Relaxed structures from a DFT study of Al(C2H5)Cl2 adsorbed on Al/Rh-terminated RhAl(110)

They can include metastable forms and reference structures, such as a clean host or a free molecule. Learned potentials proposed many of the starting structures, and made any amorphous part.

A slab (Al33C2Cl2H5Rh32), relaxed in rev-vdW-DF2 with the first 32 atoms held:
74
Lattice="10.3569 0 0 -3.4523 9.7646 0 0 0 25" pbc="T T F"
Rh 0.863 1.221 6
Al 3.452 1.221 6
Rh 6.042 1.221 6
Al 8.631 1.221 6
Al 0 3.662 6
Rh 2.589 3.662 6
Al 5.178 3.662 6
Rh 7.768 3.662 6
Rh -0.863 6.103 6
Al 1.726 6.103 6
Rh 4.315 6.103 6
Al 6.905 6.103 6
Al -1.726 8.544 6
Rh 0.863 8.544 6
Al 3.452 8.544 6
Rh 6.042 8.544 6
Al 0 0 8.114
Rh 2.589 0 8.114
Al 5.178 0 8.114
Rh 7.768 0 8.114
Rh -0.863 2.441 8.114
Al 1.726 2.441 8.114
Rh 4.315 2.441 8.114
Al 6.905 2.441 8.114
Al -1.726 4.882 8.114
Rh 0.863 4.882 8.114
Al 3.452 4.882 8.114
Rh 6.042 4.882 8.114
Rh -2.589 7.324 8.114
Al 0 7.324 8.114
Rh 2.589 7.324 8.114
Al 5.179 7.324 8.114
Rh 0.872 1.207 10.179
Rh 6.025 1.234 10.207
Al 8.646 1.23 10.238
Rh 2.611 3.649 10.208
Al 0.001 3.656 10.242
Rh 7.761 3.668 10.179
Rh -0.863 6.096 10.18
Rh 4.306 6.109 10.198
Al 6.908 6.103 10.249
Al -1.738 8.529 10.228
Rh 0.866 8.541 10.194
Al 3.455 8.546 10.239
Rh 6.045 8.54 10.183
Al 3.453 1.233 10.259
Al 5.179 3.664 10.269
Al 1.727 6.102 10.262
Rh 7.813 0.013 12.217
Rh -0.86 2.452 12.252
Rh 0.856 4.869 12.251
Rh 6.049 4.892 12.257
Rh -2.578 7.331 12.257
Rh 2.651 7.314 12.286
Rh -0.856 9.762 12.282
Al 1.682 2.417 12.426
Rh 4.321 2.426 12.359
Al 6.944 2.457 12.399
Al 3.442 4.879 12.41
Al -0.018 7.313 12.375
Al 5.23 7.332 12.407
Al 1.739 9.748 12.355
Al 0.035 0.023 12.488
Al -1.722 4.88 12.455
Al 3.288 0.197 14.606
Cl 2.08 8.789 14.59
Cl 4.222 2.268 14.913
H -1.154 8.255 16.153
C -0.949 9.332 16.294
H 1.513 0.051 16.379
H 0.866 9.075 17.497
C -0.112 9.576 17.556
H 3.532 0.883 17.714
H -0.618 9.198 18.458

A slab (Al33C2Cl2H5Rh32), relaxed in rev-vdW-DF2 with the first 32 atoms held:
74
Lattice="10.3569 0 0 -3.4523 9.7646 0 0 0 25" pbc="T T F"
Rh 0.863 1.221 6
Al 3.452 1.221 6
Rh 6.042 1.221 6
Al 8.631 1.221 6
Al 0 3.662 6
Rh 2.589 3.662 6
Al 5.178 3.662 6
Rh 7.768 3.662 6
Rh -0.863 6.103 6
Al 1.726 6.103 6
Rh 4.315 6.103 6
Al 6.905 6.103 6
Al -1.726 8.544 6
Rh 0.863 8.544 6
Al 3.452 8.544 6
Rh 6.042 8.544 6
Al 0 0 8.114
Rh 2.589 0 8.114
Al 5.178 0 8.114
Rh 7.768 0 8.114
Rh -0.863 2.441 8.114
Al 1.726 2.441 8.114
Rh 4.315 2.441 8.114
Al 6.905 2.441 8.114
Al -1.726 4.882 8.114
Rh 0.863 4.882 8.114
Al 3.452 4.882 8.114
Rh 6.042 4.882 8.114
Rh -2.589 7.324 8.114
Al 0 7.324 8.114
Rh 2.589 7.324 8.114
Al 5.179 7.324 8.114
Rh 0.862 1.214 10.181
Rh 6.031 1.227 10.2
Al -0.013 3.646 10.227
Rh 2.594 3.658 10.192
Al 5.181 3.663 10.24
Rh 7.772 3.657 10.183
Rh -0.855 6.091 10.178
Rh 4.3 6.117 10.207
Al 6.919 6.113 10.238
Al -1.726 8.538 10.242
Rh 0.885 8.532 10.209
Rh 6.034 8.551 10.18
Al 3.453 1.22 10.262
Al 8.634 1.22 10.251
Al 1.728 6.116 10.258
Al 3.453 8.546 10.271
Rh 6.086 4.896 12.218
Rh 7.775 0.009 12.259
Rh 4.378 2.432 12.29
Rh -0.852 2.45 12.261
Rh 0.869 4.879 12.274
Rh -2.587 7.334 12.252
Rh -0.871 9.752 12.25
Al 1.71 2.432 12.37
Al 6.955 2.45 12.407
Al 3.465 4.865 12.354
Al -0.046 7.298 12.425
Rh 2.594 7.306 12.361
Al 5.217 7.339 12.402
Al 1.715 9.76 12.412
Al -1.692 4.908 12.485
Al -3.449 9.761 12.454
Cl 3.787 3.871 14.587
Al 1.547 5.067 14.6
Cl 2.477 7.127 14.927
H -0.42 2.756 15.306
H 1.134 2.236 15.984
C 0.279 2.913 16.148
C 0.726 4.375 16.249
H -0.133 5.029 16.483
H -0.234 2.575 17.062
H 1.452 4.51 17.07

A slab (Al33C2Cl2H5Rh32), relaxed in rev-vdW-DF2 with the first 32 atoms held:
74
Lattice="10.3569 0 0 -3.4523 9.7646 0 0 0 25" pbc="T T F"
Rh 0.863 1.221 6
Al 3.452 1.221 6
Rh 6.042 1.221 6
Al 8.631 1.221 6
Al 0 3.662 6
Rh 2.589 3.662 6
Al 5.178 3.662 6
Rh 7.768 3.662 6
Rh -0.863 6.103 6
Al 1.726 6.103 6
Rh 4.315 6.103 6
Al 6.905 6.103 6
Al -1.726 8.544 6
Rh 0.863 8.544 6
Al 3.452 8.544 6
Rh 6.042 8.544 6
Al 0 0 8.114
Rh 2.589 0 8.114
Al 5.178 0 8.114
Rh 7.768 0 8.114
Rh -0.863 2.441 8.114
Al 1.726 2.441 8.114
Rh 4.315 2.441 8.114
Al 6.905 2.441 8.114
Al -1.726 4.882 8.114
Rh 0.863 4.882 8.114
Al 3.452 4.882 8.114
Rh 6.042 4.882 8.114
Rh -2.589 7.324 8.114
Al 0 7.324 8.114
Rh 2.589 7.324 8.114
Al 5.179 7.324 8.114
Rh 0.846 1.232 10.199
Al 3.452 1.216 10.237
Rh 6.045 1.223 10.199
Rh 7.784 3.645 10.219
Rh 2.581 3.67 10.18
Al 5.181 3.662 10.239
Rh -0.853 6.098 10.183
Rh 4.312 6.105 10.183
Al 6.91 6.112 10.236
Al -1.727 8.541 10.24
Rh 0.864 8.54 10.185
Al 3.443 8.532 10.233
Rh 6.031 8.544 10.174
Al 8.636 1.23 10.266
Al -0.002 3.664 10.265
Al 1.728 6.111 10.251
Rh 2.584 -0.001 12.241
Rh 4.276 2.453 12.23
Rh 6.039 4.917 12.224
Rh -2.579 7.323 12.247
Rh 7.778 0.012 12.285
Rh 9.475 2.453 12.349
Rh 0.873 4.895 12.257
Rh 2.603 7.339 12.264
Al 1.728 2.43 12.39
Al -1.729 4.91 12.406
Al 3.456 4.911 12.402
Al 0.003 7.341 12.449
Al 6.909 9.715 12.402
Al 1.733 9.759 12.422
Al 6.85 2.449 12.508
Al 5.19 7.361 12.473
Al 7.963 0.701 14.64
Cl -0.598 2.115 14.871
Cl 6.382 2.423 14.909
H 3.009 7.788 15.275
C 3.08 8.407 16.188
H 5.251 8.627 16.214
H 2.169 9.026 16.226
C 4.349 9.264 16.195
H 3.044 7.718 17.047
H 7.844 0.13 17.1

A slab (Al33C2Cl2H5Rh32), relaxed in rev-vdW-DF2 with the first 32 atoms held:
74
Lattice="10.3569 0 0 -3.4523 9.7646 0 0 0 25" pbc="T T F"
Rh 0.863 1.221 6
Al 3.452 1.221 6
Rh 6.042 1.221 6
Al 8.631 1.221 6
Al 0 3.662 6
Rh 2.589 3.662 6
Al 5.178 3.662 6
Rh 7.768 3.662 6
Rh -0.863 6.103 6
Al 1.726 6.103 6
Rh 4.315 6.103 6
Al 6.905 6.103 6
Al -1.726 8.544 6
Rh 0.863 8.544 6
Al 3.452 8.544 6
Rh 6.042 8.544 6
Al 0 0 8.114
Rh 2.589 0 8.114
Al 5.178 0 8.114
Rh 7.768 0 8.114
Rh -0.863 2.441 8.114
Al 1.726 2.441 8.114
Rh 4.315 2.441 8.114
Al 6.905 2.441 8.114
Al -1.726 4.882 8.114
Rh 0.863 4.882 8.114
Al 3.452 4.882 8.114
Rh 6.042 4.882 8.114
Rh -2.589 7.324 8.114
Al 0 7.324 8.114
Rh 2.589 7.324 8.114
Al 5.179 7.324 8.114
Rh 0.889 1.201 10.203
Rh 6.018 1.243 10.211
Al 8.632 1.222 10.235
Rh 2.619 3.642 10.205
Al -0.002 3.665 10.235
Rh 7.769 3.663 10.179
Rh -0.864 6.102 10.181
Al 1.725 6.099 10.233
Rh 4.323 6.099 10.175
Al 6.909 6.101 10.243
Al 3.459 8.537 10.236
Rh 6.044 8.541 10.178
Rh 0.832 8.559 10.207
Al 3.451 1.221 10.308
Al 5.184 3.665 10.258
Al -1.727 8.539 10.259
Rh -0.849 2.436 12.236
Rh 0.877 4.872 12.237
Rh 6.054 4.885 12.247
Rh 2.6 7.302 12.236
Rh 7.769 7.312 12.247
Rh 4.332 9.758 12.245
Al 1.793 9.702 12.32
Rh 4.36 2.42 12.416
Al 1.694 2.466 12.367
Al 6.964 2.454 12.406
Al 3.449 4.915 12.388
Al 0.017 7.266 12.422
Al 5.183 7.315 12.449
Rh -0.839 9.734 12.411
Al 6.872 9.759 12.38
Al -1.708 4.874 12.462
Al 3.976 0.864 14.573
H 7.212 0.27 14.833
Cl 1.93 0.054 14.933
Cl 4.044 3.063 14.937
H 1.771 8.619 15.52
C 6.696 0.441 15.799
C 1.803 9.696 15.761
H 6.75 1.522 16.005
H 3.839 9.688 16.568
H 4.788 0.036 16.758

A slab (Al33C2Cl2H5Rh32), relaxed in rev-vdW-DF2 with the first 32 atoms held:
74
Lattice="10.3569 0 0 -3.4523 9.7646 0 0 0 25" pbc="T T F"
Rh 0.863 1.221 6
Al 3.452 1.221 6
Rh 6.042 1.221 6
Al 8.631 1.221 6
Al 0 3.662 6
Rh 2.589 3.662 6
Al 5.178 3.662 6
Rh 7.768 3.662 6
Rh -0.863 6.103 6
Al 1.726 6.103 6
Rh 4.315 6.103 6
Al 6.905 6.103 6
Al -1.726 8.544 6
Rh 0.863 8.544 6
Al 3.452 8.544 6
Rh 6.042 8.544 6
Al 0 0 8.114
Rh 2.589 0 8.114
Al 5.178 0 8.114
Rh 7.768 0 8.114
Rh -0.863 2.441 8.114
Al 1.726 2.441 8.114
Rh 4.315 2.441 8.114
Al 6.905 2.441 8.114
Al -1.726 4.882 8.114
Rh 0.863 4.882 8.114
Al 3.452 4.882 8.114
Rh 6.042 4.882 8.114
Rh -2.589 7.324 8.114
Al 0 7.324 8.114
Rh 2.589 7.324 8.114
Al 5.179 7.324 8.114
Rh 0.859 1.216 10.209
Al 3.451 1.22 10.244
Rh 6.034 1.225 10.181
Al 8.636 1.215 10.242
Al 0.003 3.667 10.236
Rh 2.597 3.656 10.18
Al 5.178 3.662 10.244
Rh 7.769 3.66 10.181
Rh -0.872 6.109 10.175
Al 1.722 6.098 10.236
Rh 4.319 6.108 10.209
Al 6.893 6.094 10.239
Rh 0.865 8.543 10.181
Al 3.459 8.541 10.241
Rh 6.048 8.54 10.202
Al -1.722 8.558 10.239
Rh 7.768 -0.001 12.226
Rh -0.862 2.461 12.236
Rh 0.864 4.881 12.238
Rh 6.05 4.872 12.244
Rh 2.573 7.316 12.235
Rh -0.851 9.759 12.244
Rh 4.321 2.436 12.253
Rh -2.586 7.322 12.269
Al 6.91 2.442 12.411
Al 1.733 2.453 12.416
Al -1.711 4.911 12.444
Al 3.443 4.87 12.414
Al -0.022 7.302 12.445
Al 1.727 9.759 12.412
Al -0.001 0.002 12.612
Al 5.178 7.324 12.605
Al 7.405 7.57 14.685
Cl 0.21 0.099 15.038
Cl 5.164 7.072 15.048
H 0.114 6.863 15.252
C -0.397 7.291 16.134
H -0.27 8.384 16.084
H -1.974 5.786 16.205
C -1.873 6.885 16.183
H 0.16 6.937 17.016
H -2.347 7.259 17.108

A slab (Al33C2Cl2H5Rh32), relaxed in rev-vdW-DF2 with the first 32 atoms held:
74
Lattice="10.3569 0 0 -3.4523 9.7646 0 0 0 25" pbc="T T F"
Rh 0.863 1.221 6
Al 3.452 1.221 6
Rh 6.042 1.221 6
Al 8.631 1.221 6
Al 0 3.662 6
Rh 2.589 3.662 6
Al 5.178 3.662 6
Rh 7.768 3.662 6
Rh -0.863 6.103 6
Al 1.726 6.103 6
Rh 4.315 6.103 6
Al 6.905 6.103 6
Al -1.726 8.544 6
Rh 0.863 8.544 6
Al 3.452 8.544 6
Rh 6.042 8.544 6
Al 0 0 8.114
Rh 2.589 0 8.114
Al 5.178 0 8.114
Rh 7.768 0 8.114
Rh -0.863 2.441 8.114
Al 1.726 2.441 8.114
Rh 4.315 2.441 8.114
Al 6.905 2.441 8.114
Al -1.726 4.882 8.114
Rh 0.863 4.882 8.114
Al 3.452 4.882 8.114
Rh 6.042 4.882 8.114
Rh -2.589 7.324 8.114
Al 0 7.324 8.114
Rh 2.589 7.324 8.114
Al 5.179 7.324 8.114
Rh 0.863 1.214 10.181
Rh 6.031 1.227 10.2
Al -0.013 3.646 10.227
Rh 2.594 3.658 10.192
Al 5.182 3.663 10.24
Rh 7.772 3.657 10.183
Rh -0.854 6.09 10.178
Rh 4.3 6.117 10.207
Al 6.92 6.113 10.239
Al -1.726 8.538 10.242
Rh 0.885 8.532 10.209
Rh 6.034 8.55 10.179
Al 3.454 1.22 10.263
Al 8.634 1.22 10.251
Al 1.728 6.116 10.257
Al 3.453 8.546 10.27
Rh 6.087 4.896 12.218
Rh 7.775 0.009 12.259
Rh -0.851 2.45 12.261
Rh 4.38 2.432 12.291
Rh 0.87 4.879 12.274
Rh -2.587 7.334 12.252
Rh -0.871 9.751 12.251
Al 1.71 2.432 12.369
Al 6.957 2.449 12.407
Al 3.465 4.865 12.352
Al -0.045 7.298 12.426
Rh 2.594 7.307 12.361
Al 5.218 7.339 12.401
Al 1.716 9.761 12.412
Al -1.691 4.908 12.485
Al -3.448 9.761 12.454
Cl 3.8 3.864 14.577
Al 1.55 5.066 14.599
Cl 2.482 7.123 14.929
H -0.361 2.71 15.313
H 1.21 2.226 15.977
C 0.341 2.883 16.149
C 0.754 4.354 16.252
H -0.118 4.988 16.493
H -0.158 2.529 17.066
H 1.482 4.504 17.068
